Relaxed point defects in OB2Si34C35 (Pmm2)

Each is one defect in a periodic cell, named by the atoms that it adds and removes. Nearby atoms may have rearranged, and its site needn't be the most stable one. Unless it was free, the lattice is the bulk crystal's, which may come from another functional.

One interstitial C atom (B2C36OSi34, charge +2), loosely relaxed in r2SCAN:
73
Lattice="0 0 -8.676 0 -9.1537 0 -9.2342 0 0" pbc="T T T"
C -6.158 -3.004 -8.66
C -3.076 -3.038 -8.675
C -2.949 -9.133 -8.562
C -9.183 -6.157 -8.644
C -6.119 -8.978 -8.538
B -8.247 -0.463 -7.697
C -7.187 -8.608 -7.585
Si -1.522 -6.134 -7.587
Si -7.608 -6.031 -7.62
Si -4.561 -6.049 -7.585
Si -7.708 -3.083 -7.619
Si -4.608 -3.018 -7.588
Si -1.561 -3.017 -7.594
Si -4.517 -9.083 -7.534
B -1.887 0 -7.329
C -1.5 -7.752 -6.585
C -7.487 -7.61 -6.566
C -7.841 -1.518 -6.61
C -1.594 -1.409 -6.566
C -4.532 -7.565 -6.479
C -7.669 -4.567 -6.493
C -1.515 -4.571 -6.508
C -4.592 -4.538 -6.494
C -4.639 -1.481 -6.514
Si -9.188 -7.684 -5.486
Si -6.191 -1.454 -5.472
Si -6.025 -7.557 -5.379
Si -3.011 -7.615 -5.406
Si -9.219 -4.577 -5.429
Si -3.052 -4.555 -5.417
Si -6.122 -4.535 -5.414
Si -3.102 -1.497 -5.417
Si -0.085 -1.509 -5.437
C -9.183 -6.138 -4.38
C -6.166 -2.983 -4.362
C -0.008 -3.038 -4.352
C -6.139 -9.108 -4.344
C -3.061 -9.135 -4.318
C -6.102 -6.058 -4.307
C -3.017 -6.091 -4.328
C -3.076 -3.02 -4.336
C -9.203 -0.005 -4.342
Si -7.669 -9.142 -3.266
Si -7.659 -6.088 -3.268
Si -1.485 -6.112 -3.261
Si -1.542 -3.053 -3.265
Si -7.689 -3.031 -3.277
Si -1.516 -0.002 -3.259
Si -4.592 -9.121 -3.235
Si -4.555 -6.063 -3.237
Si -4.616 -2.984 -3.247
C -7.68 -4.561 -2.179
C -1.51 -4.586 -2.179
C -4.587 -4.523 -2.179
C -7.686 -1.503 -2.159
C -1.537 -1.521 -2.165
C -1.479 -7.656 -2.132
C -7.643 -7.634 -2.144
C -4.554 -7.603 -2.14
C -4.614 -1.454 -2.105
Si -0.008 -1.643 -1.177
Si -9.177 -7.593 -1.125
Si -6.083 -7.517 -1.092
Si -9.22 -4.601 -1.103
Si -3.054 -4.554 -1.092
Si -6.123 -4.51 -1.11
Si -3.015 -7.623 -1.025
Si -6.17 -1.461 -1.03
Si -3.051 -1.49 -1.026
O -9.156 -0.216 -0.135
C -3.038 -6.074 0.001
C -6.096 -6.019 -0.011
C -0.011 -3.074 -0.01

One interstitial C atom (B2C36OSi34, charge +4), loosely relaxed in r2SCAN:
73
Lattice="0 0 -8.676 0 -9.1537 0 -9.2342 0 0" pbc="T T T"
C -9.213 -6.132 -8.662
C -6.115 -6.081 -8.665
C -3.078 -6.082 -8.666
C -9.213 -3.001 -8.666
C -6.131 -3.049 -8.663
C -3.063 -3.049 -8.658
C -6.161 -0.026 -8.605
C -3.034 -0.029 -8.608
Si -7.648 -6.131 -7.631
Si -4.596 -6.083 -7.569
Si -1.544 -6.133 -7.632
Si -4.596 -3.054 -7.566
Si -7.664 -3.044 -7.62
Si -1.526 -3.046 -7.619
Si -4.596 -0.013 -7.56
B -7.226 -0.034 -7.452
B -1.969 -0.035 -7.458
C -7.577 -7.795 -6.703
C -1.619 -7.798 -6.707
C -7.633 -1.383 -6.593
C -1.561 -1.382 -6.595
C -4.595 -7.623 -6.496
C -7.671 -4.601 -6.501
C -4.597 -4.572 -6.482
C -1.523 -4.606 -6.499
C -4.597 -1.527 -6.483
Si -9.215 -8.26 -6.161
Si -9.214 -1.617 -5.637
Si -9.211 -4.541 -5.487
Si -6.123 -7.648 -5.427
Si -3.068 -7.649 -5.426
Si -6.127 -4.57 -5.414
Si -3.066 -4.571 -5.414
Si -6.114 -1.519 -5.403
Si -3.079 -1.52 -5.403
C -9.214 -2.995 -4.381
C -6.128 -9.149 -4.324
C -3.063 -9.149 -4.325
C -9.216 -7.429 -4.345
C -9.207 -6.112 -4.267
C -6.145 -6.116 -4.342
C -3.046 -6.115 -4.342
C -6.145 -3.042 -4.337
C -3.048 -3.044 -4.337
C -9.212 -8.776 -4.198
Si -7.661 -3.017 -3.264
Si -4.596 -3.037 -3.251
Si -1.531 -3.017 -3.265
Si -1.651 -9.121 -3.15
Si -4.595 -6.123 -3.236
Si -4.595 -0.001 -3.215
Si -7.538 -9.118 -3.149
Si -7.52 -6.091 -3.126
Si -1.67 -6.092 -3.127
C -4.595 -4.573 -2.18
C -7.687 -4.541 -2.158
C -1.506 -4.54 -2.158
C -7.682 -1.504 -2.159
C -1.51 -1.508 -2.158
C -7.639 -7.616 -2.088
C -4.596 -7.641 -2.126
C -1.552 -7.617 -2.09
C -4.596 -1.525 -2.145
Si -9.213 -7.644 -1.073
Si -9.213 -4.566 -1.069
Si -6.109 -4.57 -1.073
Si -3.08 -4.57 -1.073
Si -9.214 -1.484 -1.095
Si -3.069 -1.523 -1.05
Si -6.105 -7.637 -0.998
Si -3.087 -7.638 -0.999
Si -6.123 -1.522 -1.048
O -9.217 -9.143 -0.274

One interstitial C atom (B2C36OSi34, charge -2), loosely relaxed in r2SCAN:
73
Lattice="0 0 -8.676 0 -9.1537 0 -9.2342 0 0" pbc="T T T"
C -6.206 -9.134 -8.625
C -3.13 -9.149 -8.565
O -0.86 -0.33 -8.477
B -7.593 -9.122 -7.612
Si -4.67 -9.144 -7.593
Si -7.666 -6.127 -7.597
Si -4.592 -6.099 -7.604
Si -1.519 -6.146 -7.611
Si -7.675 -2.988 -7.601
Si -4.597 -3.029 -7.605
Si -1.528 -2.988 -7.593
B -1.833 -0.04 -7.429
C -7.661 -7.706 -6.585
C -1.556 -7.731 -6.578
C -7.689 -1.41 -6.586
C -4.61 -7.613 -6.506
C -7.666 -4.561 -6.525
C -4.583 -4.566 -6.525
C -1.513 -4.576 -6.529
C -4.629 -1.52 -6.5
C -1.617 -1.46 -6.488
Si -9.215 -7.677 -5.515
Si -6.161 -7.627 -5.464
Si -9.212 -4.57 -5.451
Si -6.123 -4.562 -5.451
Si -6.181 -1.499 -5.465
Si -0.005 -1.468 -5.501
Si -3.054 -7.64 -5.449
Si -3.045 -4.572 -5.431
Si -3.092 -1.521 -5.41
C -6.123 -9.14 -4.355
C -9.21 -6.119 -4.386
C -6.121 -6.087 -4.369
C -9.214 -3.027 -4.386
C -6.132 -3.041 -4.37
C -9.211 -9.142 -4.349
C -3.064 -9.143 -4.326
C -3.041 -6.11 -4.342
C -3.069 -3.051 -4.326
Si -7.659 -9.147 -3.289
Si -4.595 -9.142 -3.254
Si -1.503 -9.148 -3.258
Si -7.658 -6.086 -3.307
Si -4.588 -6.108 -3.262
Si -1.495 -6.115 -3.258
Si -7.668 -3.04 -3.303
Si -4.604 -3.033 -3.256
Si -1.506 -3.024 -3.27
C -7.612 -7.59 -2.236
C -4.573 -7.629 -2.154
C -7.68 -4.564 -2.198
C -4.599 -4.571 -2.179
C -1.506 -4.566 -2.186
C -7.638 -1.542 -2.234
C -4.587 -1.505 -2.157
C -1.489 -1.504 -2.168
C -1.473 -7.641 -2.132
Si -9.091 -7.589 -1.114
Si -6.126 -7.64 -1.072
Si -6.142 -4.564 -1.101
Si -3.05 -4.565 -1.098
Si -9.209 -4.545 -1.088
Si -9.141 -1.472 -1.088
Si -6.147 -1.485 -1.077
Si -3.034 -7.661 -1.032
Si -3.038 -1.477 -1.046
C -8.749 -9.096 -0.089
C -9.202 -6.076 -0.011
C -6.131 -6.087 -0.014
C -3.054 -6.091 -0.013
C -9.207 -3.015 -0.007
C -6.136 -3.038 -0.015
C -3.056 -3.04 -0.012

One interstitial C atom (B2C36OSi34, charge -4), loosely relaxed in r2SCAN:
73
Lattice="0 0 -8.676 0 -9.1537 0 -9.2342 0 0" pbc="T T T"
C -9.232 -6.152 -8.668
C -0.007 -2.976 -8.648
C -6.281 -0.01 -8.625
C -3.042 -0.02 -8.61
Si -4.682 -0.042 -7.652
Si -7.701 -6.153 -7.586
Si -1.563 -6.167 -7.592
Si -4.641 -6.101 -7.602
Si -7.721 -2.979 -7.571
Si -4.664 -3.039 -7.628
Si -1.577 -3.023 -7.585
B -1.965 -0.038 -7.353
B -7.328 -9.147 -7.347
C -7.68 -7.751 -6.57
C -1.536 -7.798 -6.643
C -4.709 -7.696 -6.641
C -4.685 -4.53 -6.565
C -7.686 -1.389 -6.563
C -1.603 -1.435 -6.574
C -7.736 -4.567 -6.525
C -1.585 -4.604 -6.512
C -4.657 -1.535 -6.527
Si -3.133 -7.851 -5.653
Si -0.021 -7.688 -5.51
Si -6.15 -7.621 -5.451
Si -3.113 -1.527 -5.452
Si -0.036 -1.487 -5.512
Si -6.188 -4.569 -5.447
Si -3.147 -4.638 -5.404
Si -0.05 -4.596 -5.444
Si -6.178 -1.491 -5.446
C -3.521 -6.358 -4.872
C -9.208 -6.147 -4.374
C -6.197 -3.03 -4.355
C -3.143 -3.03 -4.366
C -0.043 -3.041 -4.391
C -3.093 -0.036 -4.352
C -0.016 -0.007 -4.353
C -6.15 -9.136 -4.337
C -6.197 -6.075 -4.339
C -2.816 -5.684 -3.799
Si -1.562 -9.151 -3.278
Si -7.697 -9.148 -3.28
Si -4.616 -9.124 -3.254
Si -7.703 -6.105 -3.275
Si -4.569 -6.068 -3.299
Si -1.581 -3.078 -3.271
Si -7.745 -3.048 -3.285
Si -4.652 -3.027 -3.252
Si -1.325 -6.084 -3.074
C -7.694 -7.631 -2.182
C -4.609 -7.615 -2.163
C -7.721 -4.564 -2.178
C -7.729 -1.526 -2.205
C -1.561 -1.525 -2.192
C -1.499 -7.679 -2.123
C -4.688 -4.531 -2.15
C -1.458 -4.507 -2.052
C -4.649 -1.492 -2.149
Si -9.21 -7.674 -1.104
Si -3.064 -7.654 -1.071
Si -6.17 -7.641 -1.079
Si -6.192 -4.551 -1.091
Si -3.092 -4.578 -1.121
Si -6.219 -1.49 -1.088
Si -3.081 -1.505 -1.075
Si -0.025 -1.517 -1.144
Si -9.204 -4.536 -1.028
O -9.194 -0.031 -0.343
C -6.184 -6.09 -0.021
C -3.092 -6.105 -0.015
C -6.214 -3.02 -0.015
C -3.107 -3.049 -0.013

One interstitial C atom (B2C36OSi34, charge +1, atomic moments summing to 0.5 μB), loosely relaxed in r2SCAN:
73
Lattice="0 0 -8.676 0 -9.1537 0 -9.2342 0 0" pbc="T T T"
C -3.042 -6.076 -8.672
C -6.162 -3.002 -8.662
C -3.079 -3.039 -8.672
C -2.946 -9.135 -8.56
C -6.095 -8.967 -8.586
C -9.186 -6.147 -8.646
B -8.201 -0.457 -7.679
C -7.199 -8.551 -7.639
Si -4.573 -6.059 -7.586
Si -1.52 -6.137 -7.587
Si -7.618 -6.039 -7.602
Si -7.715 -3.079 -7.61
Si -4.616 -3.018 -7.586
Si -1.56 -3.015 -7.594
Si -4.54 -9.094 -7.55
B -1.884 0 -7.328
C -1.5 -7.752 -6.579
C -7.502 -7.568 -6.557
C -7.854 -1.539 -6.595
C -1.601 -1.412 -6.56
C -4.542 -7.574 -6.478
C -7.67 -4.554 -6.496
C -1.514 -4.571 -6.509
C -4.592 -4.542 -6.495
C -4.643 -1.484 -6.508
Si -9.164 -7.681 -5.496
Si -6.212 -1.451 -5.485
Si -6.056 -7.564 -5.388
Si -3.016 -7.618 -5.412
Si -9.214 -4.576 -5.429
Si -3.05 -4.556 -5.419
Si -6.127 -4.536 -5.416
Si -3.107 -1.497 -5.415
Si -0.084 -1.518 -5.437
C -9.181 -6.136 -4.379
C -6.167 -2.983 -4.362
C -6.137 -9.114 -4.343
C -3.056 -9.135 -4.317
C -6.098 -6.056 -4.309
C -3.012 -6.091 -4.331
C -3.077 -3.023 -4.332
C -0.015 -3.043 -4.342
C -9.204 -0.007 -4.344
Si -7.668 -9.143 -3.267
Si -7.656 -6.089 -3.268
Si -1.478 -6.117 -3.258
Si -1.543 -3.056 -3.258
Si -7.689 -3.028 -3.274
Si -1.509 -0.003 -3.256
Si -4.593 -9.118 -3.239
Si -4.553 -6.061 -3.243
Si -4.621 -2.983 -3.246
C -7.639 -7.628 -2.153
C -4.54 -7.591 -2.157
C -7.683 -4.56 -2.18
C -1.513 -4.59 -2.174
C -4.588 -4.522 -2.178
C -7.683 -1.504 -2.156
C -1.536 -1.524 -2.16
C -1.469 -7.661 -2.122
C -4.608 -1.453 -2.107
Si -0.003 -1.642 -1.167
Si -9.151 -7.597 -1.106
Si -6.074 -7.532 -1.1
Si -9.221 -4.605 -1.098
Si -3.057 -4.556 -1.088
Si -6.128 -4.513 -1.105
Si -3.012 -7.626 -1.026
Si -3.051 -1.488 -1.023
Si -6.161 -1.443 -1.022
O -9.15 -0.249 -0.113
C -6.102 -6.021 -0.015
C -0.013 -3.078 -0.012

One interstitial C atom (B2C36OSi34, charge +3, atomic moments summing to 0.6 μB), loosely relaxed in r2SCAN:
73
Lattice="0 0 -8.676 0 -9.1537 0 -9.2342 0 0" pbc="T T T"
C -9.214 -6.133 -8.659
C -6.113 -6.083 -8.669
C -3.08 -6.082 -8.67
C -6.125 -3.056 -8.662
C -3.069 -3.057 -8.659
C -9.213 -3 -8.654
C -6.152 -0.031 -8.614
C -3.041 -0.034 -8.616
Si -7.645 -6.133 -7.629
Si -4.595 -6.086 -7.57
Si -1.548 -6.135 -7.629
Si -4.595 -3.054 -7.565
Si -7.658 -3.044 -7.608
Si -1.533 -3.045 -7.607
Si -4.595 -0.015 -7.559
B -7.214 -0.06 -7.455
B -1.98 -0.06 -7.459
C -7.556 -7.812 -6.723
C -1.636 -7.816 -6.726
C -7.618 -1.405 -6.606
C -1.576 -1.404 -6.607
C -4.596 -7.625 -6.492
C -7.673 -4.608 -6.498
C -4.597 -4.575 -6.479
C -1.521 -4.61 -6.497
C -4.597 -1.528 -6.478
Si -9.214 -8.204 -6.153
Si -9.213 -1.532 -5.621
Si -9.212 -4.557 -5.455
Si -6.128 -7.65 -5.425
Si -3.062 -7.651 -5.425
Si -6.133 -4.577 -5.41
Si -3.06 -4.578 -5.411
Si -6.121 -1.524 -5.408
Si -3.071 -1.525 -5.408
C -9.208 -7.428 -4.5
C -9.214 -2.97 -4.38
C -6.136 -9.152 -4.321
C -6.156 -6.12 -4.333
C -3.036 -6.119 -4.334
C -6.145 -3.045 -4.336
C -3.049 -3.046 -4.337
C -3.056 0.001 -4.322
C -9.213 -8.777 -4.169
C -9.215 -6.089 -4.188
Si -7.665 -3.011 -3.262
Si -4.597 -3.042 -3.254
Si -1.528 -3.011 -3.263
Si -7.562 -9.114 -3.151
Si -1.628 -9.114 -3.151
Si -4.595 -6.126 -3.24
Si -4.595 -0.006 -3.22
Si -7.569 -6.08 -3.13
Si -1.622 -6.08 -3.131
C -4.596 -4.577 -2.183
C -7.681 -1.502 -2.15
C -1.512 -1.504 -2.151
C -7.645 -7.612 -2.087
C -4.596 -7.645 -2.129
C -1.546 -7.611 -2.088
C -7.682 -4.53 -2.147
C -1.512 -4.529 -2.146
C -4.596 -1.53 -2.148
Si -9.214 -7.645 -1.073
Si -9.214 -4.557 -1.062
Si -6.111 -4.566 -1.077
Si -3.08 -4.565 -1.078
Si -9.215 -1.487 -1.087
Si -6.122 -1.53 -1.05
Si -3.07 -1.531 -1.052
Si -6.107 -7.638 -1.005
Si -3.083 -7.639 -1.006
O -9.215 -9.144 -0.276

One interstitial C atom (B2C36OSi34, charge -1, atomic moments summing to 0.7 μB), loosely relaxed in r2SCAN:
73
Lattice="0 0 -8.676 0 -9.1537 0 -9.2342 0 0" pbc="T T T"
C -6.218 -9.136 -8.626
C -3.116 -9.132 -8.572
O -0.848 -0.307 -8.387
B -7.578 -9.099 -7.592
Si -4.665 -9.139 -7.587
Si -7.661 -6.124 -7.596
Si -4.593 -6.095 -7.604
Si -1.529 -6.141 -7.604
Si -7.67 -2.993 -7.607
Si -4.594 -3.031 -7.605
Si -1.528 -2.996 -7.602
B -1.842 -9.14 -7.383
C -7.666 -7.703 -6.585
C -1.565 -7.712 -6.553
C -7.694 -1.401 -6.601
C -4.613 -7.611 -6.505
C -7.667 -4.559 -6.527
C -4.583 -4.566 -6.525
C -1.512 -4.573 -6.531
C -4.625 -1.516 -6.506
C -1.606 -1.461 -6.495
Si -9.217 -7.671 -5.503
Si -6.16 -7.626 -5.461
Si -9.211 -4.57 -5.453
Si -6.123 -4.566 -5.452
Si -6.175 -1.494 -5.471
Si 0 -1.468 -5.496
Si -3.065 -7.628 -5.436
Si -3.047 -4.568 -5.434
Si -3.094 -1.515 -5.414
C -6.123 -9.14 -4.357
C -9.211 -6.119 -4.382
C -6.13 -6.092 -4.364
C -9.211 -3.027 -4.388
C -6.129 -3.04 -4.38
C -9.209 -9.144 -4.348
C -3.065 -9.142 -4.328
C -3.048 -6.102 -4.34
C -3.062 -3.044 -4.332
Si -4.594 -9.14 -3.254
Si -1.505 -9.147 -3.264
Si -7.665 -6.093 -3.3
Si -4.593 -6.102 -3.262
Si -1.502 -6.109 -3.264
Si -7.658 -3.055 -3.315
Si -4.601 -3.029 -3.26
Si -1.504 -3.026 -3.274
Si -7.654 -0.001 -3.296
C -7.626 -7.614 -2.215
C -4.581 -7.626 -2.156
C -7.679 -4.573 -2.198
C -4.601 -4.566 -2.184
C -1.507 -4.567 -2.188
C -7.608 -1.553 -2.249
C -4.577 -1.501 -2.156
C -1.48 -1.502 -2.163
C -1.486 -7.642 -2.138
Si -9.102 -1.541 -1.163
Si -9.123 -7.575 -1.136
Si -6.124 -7.635 -1.068
Si -9.21 -4.562 -1.096
Si -6.138 -4.565 -1.102
Si -3.053 -4.562 -1.103
Si -6.129 -1.493 -1.076
Si -3.047 -7.645 -1.039
Si -3.032 -1.477 -1.045
C -8.807 -0.012 -0.083
C -9.204 -6.1 -0.004
C -6.132 -6.086 -0.014
C -3.056 -6.085 -0.014
C -9.203 -3.028 -0.016
C -6.132 -3.04 -0.016
C -3.054 -3.038 -0.014

One interstitial Si atom (B2C35OSi35, charge +4), loosely relaxed in r2SCAN:
73
Lattice="0 0 -8.676 0 -9.1537 0 -9.2342 0 0" pbc="T T T"
C -6.151 -6.095 -8.665
C -3.088 -6.096 -8.666
C -6.151 -3.053 -8.664
C -3.087 -3.053 -8.665
C -6.19 -9.15 -8.589
C -3.047 -9.151 -8.589
Si -4.619 -9.152 -7.571
Si -7.69 -6.102 -7.631
Si -4.619 -6.084 -7.584
Si -1.548 -6.102 -7.632
Si -4.619 -3.065 -7.584
Si -7.69 -3.047 -7.631
Si -1.549 -3.048 -7.632
B -7.137 -9.148 -7.36
B -2.1 -9.149 -7.359
Si -0.001 -0.002 -7.192
C -7.753 -7.793 -6.641
C -1.483 -7.793 -6.642
C -7.752 -1.356 -6.64
C -1.485 -1.357 -6.639
C -4.619 -7.627 -6.502
C -7.703 -4.575 -6.515
C -4.62 -4.574 -6.495
C -1.535 -4.575 -6.515
C -4.619 -1.522 -6.501
Si -6.119 -7.652 -5.39
Si -3.12 -7.652 -5.389
Si -6.158 -4.575 -5.436
Si -3.081 -4.575 -5.437
Si -0.002 -4.576 -5.448
Si -6.119 -1.498 -5.39
Si -3.12 -1.499 -5.389
Si -0.002 -7.641 -5.324
Si -0.003 -1.511 -5.322
C -6.18 -6.114 -4.354
C -3.06 -6.113 -4.356
C -6.178 -3.036 -4.355
C -3.061 -3.037 -4.356
C -6.159 -9.152 -4.315
C -3.081 -9.152 -4.315
C -0.002 -9.153 -4.273
C -0.002 -6.101 -4.349
C -0.002 -3.051 -4.348
Si -4.619 -6.12 -3.253
Si -1.553 -6.099 -3.251
Si -1.554 -3.05 -3.251
Si -4.619 -3.028 -3.253
Si -7.673 -9.152 -3.217
Si -4.62 -9.152 -3.207
Si -1.566 -9.151 -3.217
Si -7.686 -6.1 -3.25
Si -7.686 -3.05 -3.25
C -7.7 -4.575 -2.175
C -4.62 -4.573 -2.191
C -1.54 -4.574 -2.175
C -7.69 -7.634 -2.147
C -4.619 -7.636 -2.131
C -1.549 -7.632 -2.148
C -7.689 -1.516 -2.146
C -4.619 -1.512 -2.129
C -1.55 -1.517 -2.148
Si -0.003 -7.571 -1.164
Si -0.003 -1.579 -1.165
Si -6.154 -4.575 -1.092
Si -3.084 -4.575 -1.092
Si -0.002 -4.576 -1.108
Si -6.156 -7.621 -1.04
Si -3.081 -7.622 -1.04
Si -6.157 -1.527 -1.04
Si -3.081 -1.527 -1.04
O -0.003 -9.151 -0.225
C -0.002 -6.132 -0.005
C -0.002 -3.018 -0.005

One interstitial Si atom (B2C35OSi35, charge +3, atomic moments summing to 0.5 μB), loosely relaxed in r2SCAN:
73
Lattice="0 0 -8.676 0 -9.1537 0 -9.2342 0 0" pbc="T T T"
C -6.152 -6.096 -8.665
C -3.085 -6.096 -8.666
C -6.152 -3.054 -8.666
C -3.086 -3.053 -8.666
C -6.193 -9.151 -8.589
C -3.038 -9.151 -8.592
Si -4.613 -9.152 -7.567
Si -7.688 -6.108 -7.621
Si -4.619 -6.088 -7.584
Si -1.55 -6.108 -7.617
Si -4.619 -3.062 -7.584
Si -7.688 -3.042 -7.619
Si -1.551 -3.042 -7.617
B -7.142 -9.153 -7.347
B -2.101 -9.151 -7.334
Si -0.009 -9.149 -7.234
C -7.727 -7.769 -6.621
C -1.516 -7.757 -6.608
C -7.723 -1.382 -6.615
C -1.522 -1.393 -6.602
C -4.62 -7.625 -6.501
C -7.704 -4.575 -6.511
C -4.62 -4.574 -6.496
C -1.536 -4.575 -6.51
C -4.62 -1.524 -6.5
Si -6.128 -7.647 -5.399
Si -3.107 -7.645 -5.401
Si -6.156 -4.575 -5.431
Si -3.083 -4.575 -5.43
Si -0.003 -4.575 -5.442
Si -6.128 -1.506 -5.398
Si -3.106 -1.507 -5.4
Si -0.005 -7.635 -5.349
Si -0.004 -1.519 -5.35
C -6.157 -9.153 -4.319
C -3.083 -9.153 -4.321
C -6.172 -6.111 -4.348
C -3.071 -6.11 -4.346
C -0.003 -6.101 -4.344
C -0.001 -3.05 -4.342
C -6.17 -3.041 -4.345
C -3.07 -3.041 -4.344
C -0.002 0 -4.287
Si -7.685 -6.098 -3.253
Si -1.557 -6.097 -3.253
Si -7.684 -3.052 -3.251
Si -1.556 -3.051 -3.253
Si -7.675 -9.152 -3.229
Si -4.618 -9.152 -3.215
Si -1.564 -9.152 -3.23
Si -4.621 -6.118 -3.245
Si -4.62 -3.033 -3.243
C -7.686 -7.63 -2.156
C -1.551 -7.629 -2.157
C -7.7 -4.575 -2.172
C -4.623 -4.575 -2.179
C -1.541 -4.574 -2.172
C -7.684 -1.518 -2.154
C -1.551 -1.519 -2.156
C -4.618 -7.638 -2.13
C -4.617 -1.51 -2.128
Si -0.002 -7.562 -1.183
Si -0.002 -1.583 -1.181
Si -6.156 -4.575 -1.089
Si -3.083 -4.575 -1.089
Si -0.003 -4.573 -1.104
Si -6.158 -7.625 -1.041
Si -3.077 -7.626 -1.042
Si -6.157 -1.524 -1.041
Si -3.077 -1.522 -1.041
O -9.232 -9.147 -0.276
C -0.002 -6.135 -0.005
C -0.003 -3.011 -0.004

One interstitial B atom (B3C35OSi34, charge +3), loosely relaxed in r2SCAN:
73
Lattice="0 0 -8.676 0 -9.1537 0 -9.2342 0 0" pbc="T T T"
C -0.001 -2.999 -8.652
C -6.22 -0.009 -8.577
C -3.015 -0.009 -8.577
Si -7.676 -6.054 -7.647
Si -4.618 -6.082 -7.595
Si -1.559 -6.055 -7.647
Si -4.618 -3.059 -7.592
Si -7.664 -3.014 -7.604
Si -1.573 -3.014 -7.605
Si -4.618 -0.022 -7.572
B 0 -8.138 -7.439
B -7.267 -0.105 -7.382
B -1.968 -0.105 -7.381
C -7.826 -7.791 -6.684
C -1.409 -7.791 -6.683
C -7.665 -1.418 -6.582
C -1.57 -1.418 -6.582
C -4.618 -7.629 -6.519
C -7.697 -4.569 -6.514
C -4.618 -4.574 -6.5
C -1.539 -4.57 -6.514
C -4.618 -1.535 -6.496
Si -0.001 -1.465 -5.482
Si -6.13 -7.652 -5.409
Si -3.106 -7.652 -5.409
Si -6.154 -4.568 -5.431
Si -3.082 -4.568 -5.432
Si -0.001 -4.554 -5.445
Si -6.143 -1.527 -5.423
Si -3.092 -1.527 -5.423
Si -0.001 -7.662 -5.312
C -6.178 -6.118 -4.367
C -3.059 -6.117 -4.369
C -0.001 -6.096 -4.358
C -0.001 -3.008 -4.382
C -6.163 -3.039 -4.338
C -3.074 -3.04 -4.338
C -6.166 -0.002 -4.336
C -3.07 -0.001 -4.337
C -0.001 -0.009 -4.301
Si -7.688 -6.087 -3.264
Si -4.617 -6.132 -3.257
Si -1.549 -6.086 -3.265
Si -7.7 -3.034 -3.279
Si -1.536 -3.034 -3.28
Si -7.689 -9.143 -3.244
Si -4.618 -9.15 -3.234
Si -1.547 -9.143 -3.243
Si -4.618 -3.035 -3.25
C -7.687 -7.618 -2.166
C -1.548 -7.617 -2.168
C -7.701 -4.557 -2.187
C -4.618 -4.586 -2.197
C -1.536 -4.556 -2.186
C -4.617 -7.648 -2.129
C -7.695 -1.491 -2.138
C -4.618 -1.507 -2.139
C -1.541 -1.492 -2.139
Si -0.001 -7.509 -1.193
Si -0.002 -1.633 -1.172
Si -6.15 -4.568 -1.106
Si -3.086 -4.569 -1.106
Si -0.001 -4.532 -1.12
Si -6.166 -7.64 -1.04
Si -3.069 -7.64 -1.04
Si -6.155 -1.52 -1.04
Si -3.081 -1.521 -1.04
O -0.001 -8.827 -0.043
C -6.149 -6.095 -0.004
C -3.086 -6.095 -0.004
C -0.001 -6.063 -0.025
C -6.147 -3.06 -0.005
C -3.089 -3.06 -0.005

One interstitial B atom (B3C35OSi34, charge +2, atomic moments summing to 0.5 μB), loosely relaxed in r2SCAN:
73
Lattice="0 0 -8.676 0 -9.1537 0 -9.2342 0 0" pbc="T T T"
C -0.001 -2.967 -8.654
C -6.227 -0.006 -8.571
C -3.009 -0.005 -8.572
Si -7.689 -6.074 -7.643
Si -4.618 -6.081 -7.598
Si -1.547 -6.073 -7.644
Si -4.618 -3.053 -7.594
Si -7.669 -3.009 -7.598
Si -1.567 -3.009 -7.598
Si -4.618 -0.019 -7.579
B 0 -8.406 -7.398
B -7.274 -0.094 -7.35
B -1.963 -0.093 -7.348
C -7.819 -7.78 -6.697
C -1.415 -7.78 -6.697
C -7.651 -1.432 -6.558
C -1.586 -1.434 -6.557
C -4.618 -7.629 -6.525
C -7.698 -4.567 -6.516
C -4.619 -4.57 -6.503
C -1.536 -4.567 -6.517
C -4.618 -1.531 -6.496
Si -0.001 -1.458 -5.487
Si -6.142 -7.666 -5.43
Si -3.094 -7.666 -5.431
Si -0.001 -7.662 -5.353
Si -6.157 -4.566 -5.432
Si -3.079 -4.567 -5.434
Si -0.001 -4.548 -5.445
Si -6.141 -1.532 -5.416
Si -3.094 -1.533 -5.416
C -6.179 -6.124 -4.377
C -3.058 -6.123 -4.378
C -0.001 -6.098 -4.369
C 0 -3.001 -4.376
C -0.001 -9.152 -4.306
C -6.162 -3.043 -4.327
C -3.075 -3.044 -4.328
C -6.162 -0.002 -4.332
C -3.075 -0.002 -4.334
Si -7.689 -6.079 -3.272
Si -4.618 -6.135 -3.264
Si -1.548 -6.079 -3.273
Si -7.704 -3.02 -3.269
Si -1.532 -3.019 -3.27
Si -4.618 -9.15 -3.232
Si -7.689 -9.136 -3.245
Si -1.547 -9.136 -3.245
Si -4.618 -3.039 -3.244
C -7.685 -7.603 -2.174
C -1.55 -7.603 -2.175
C -4.619 -4.589 -2.195
C -7.701 -4.548 -2.188
C -1.535 -4.547 -2.189
C -4.618 -7.647 -2.129
C -7.7 -1.48 -2.134
C -4.618 -1.507 -2.135
C -1.535 -1.48 -2.135
Si -0.001 -7.496 -1.198
Si -6.153 -4.567 -1.105
Si -3.082 -4.567 -1.105
Si -0.001 -4.51 -1.115
Si -0.001 -1.525 -1.115
Si -6.169 -7.638 -1.038
Si -3.066 -7.637 -1.039
Si -6.16 -1.511 -1.04
Si -3.075 -1.51 -1.04
O 0 -8.9 -0.141
C -6.152 -6.09 -0.004
C -3.083 -6.09 -0.005
C -0.001 -6.052 -0.036
C -6.149 -3.055 -0.006
C -3.086 -3.055 -0.007
